Relaxed point defects in B4C (Cm)

Each is one defect in a periodic cell, named by the atoms that it adds and removes. Nearby atoms may have rearranged, and its site needn't be the most stable one. Unless it was free, the lattice is the bulk crystal's, which may come from another functional.

Re in place of one C atom (B96C23Re, charge +4, atomic moments summing to 0.9 μB), loosely relaxed in r2SCAN:
120
Lattice="-4.8624 0 8.8413 -8.7532 -5.5942 -0.0008 8.7532 -5.5942 0.0008" pbc="T T T"
B -4.384 -8.364 0.011
C -2.655 -8.338 0.015
B 0.009 -5.594 0.004
B -3.471 -4.201 0.428
B 0.864 -9.731 0.52
B 0.877 -7.028 0.534
B -3.501 -6.914 0.548
B 5.252 -6.936 0.522
B 0.892 -4.161 0.523
B 0.834 -1.458 0.513
B 5.239 -4.196 0.557
B -6.444 -6.5 1.331
B -6.37 -4.691 1.336
B -1.919 -3.645 1.283
B -1.977 -1.863 1.315
B -0.572 -10.244 1.448
B -2.003 -9.23 1.382
B 3.809 -7.482 1.42
B -2.012 -7.417 1.404
B 2.389 -6.498 1.355
B -0.541 -4.675 1.432
B 2.392 -4.698 1.35
B -4.92 -3.709 1.41
B -0.577 -0.888 1.432
B -4.951 -7.495 1.484
B -0.564 -6.478 1.455
B 3.793 -3.707 1.468
B -3.311 -4.167 2.108
B -3.427 -9.795 2.299
B 0.949 -9.744 2.28
B 0.957 -7.012 2.278
B 5.35 -6.946 2.275
B 0.965 -4.167 2.275
B 0.896 -1.441 2.279
B -3.529 -6.878 2.369
B -5.247 -6.048 2.523
B -2.579 -8.34 2.848
B -7.006 -5.606 2.802
B 1.842 -5.589 2.797
B -2.481 -2.759 2.777
B -8.773 -5.592 2.914
B 0.062 -5.589 2.91
B -4.346 -2.76 2.912
B -4.368 -8.422 2.971
C 1.086 -8.387 3.102
C 5.45 -5.589 3.108
C 1.104 -2.797 3.098
B -0.261 -8.396 3.574
B 4.11 -5.569 3.605
B -0.229 -2.801 3.586
Re -3.971 -4.97 3.782
C -5.952 -5.674 4.036
C -1.597 -8.402 4.095
C 2.768 -5.582 4.098
C -1.573 -2.791 4.082
C -5.083 -8.409 4.429
C -9.458 -5.594 4.402
C -0.603 -5.61 4.42
B -6.794 -2.794 4.408
B 1.944 -2.808 4.438
C -5.084 -2.739 4.378
B -2.433 -0.003 4.428
B -2.232 -5.679 4.472
B -5.968 -4.284 4.924
B -1.563 -9.76 4.953
B -1.479 -7.101 4.991
B -5.925 -6.988 4.951
B 2.808 -6.924 4.954
B 2.815 -4.236 4.971
B -1.495 -4.137 4.951
B -1.547 -1.434 4.95
B -4.415 -1.895 5.748
B -4.424 -9.304 5.791
B -4.425 -7.508 5.766
B -8.796 -6.496 5.769
B -2.985 -6.527 5.838
B -0.003 -6.508 5.791
B -8.803 -4.698 5.761
B -0.009 -4.693 5.785
B -7.382 -3.719 5.848
B -4.435 -3.712 5.772
B -3.003 -10.285 5.862
B -7.376 -7.473 5.861
B 1.4 -7.495 5.856
B -2.956 -4.692 5.875
B 1.385 -3.694 5.88
B -2.992 -0.916 5.855
B -1.483 -9.77 6.696
B -5.852 -6.965 6.703
B -1.455 -7.027 6.72
B 2.91 -6.971 6.694
B -5.866 -4.241 6.694
B -1.453 -4.157 6.712
B 2.892 -4.216 6.72
B -1.479 -1.422 6.697
B -4.981 -8.387 7.23
B -9.36 -5.594 7.209
B -0.599 -5.588 7.232
B -4.98 -2.809 7.212
B -11.151 -5.596 7.323
B -2.397 -5.603 7.344
B -6.765 -2.801 7.304
B -6.781 -8.366 7.353
C -1.35 -8.397 7.515
C -5.715 -5.595 7.522
C 3.022 -5.606 7.53
C -1.349 -2.788 7.532
B -2.699 -8.39 7.986
B -7.064 -5.623 7.978
B 1.675 -5.569 8.005
B -2.699 -2.79 7.989
C -4.029 -8.382 8.515
C -8.407 -5.589 8.495
C 0.335 -5.557 8.532
C -4.037 -2.803 8.498
B -4.857 -11.179 8.838
B -0.475 -8.364 8.807
C -11.879 -5.581 8.81
C -3.123 -5.597 8.819
C -7.485 -2.78 8.78
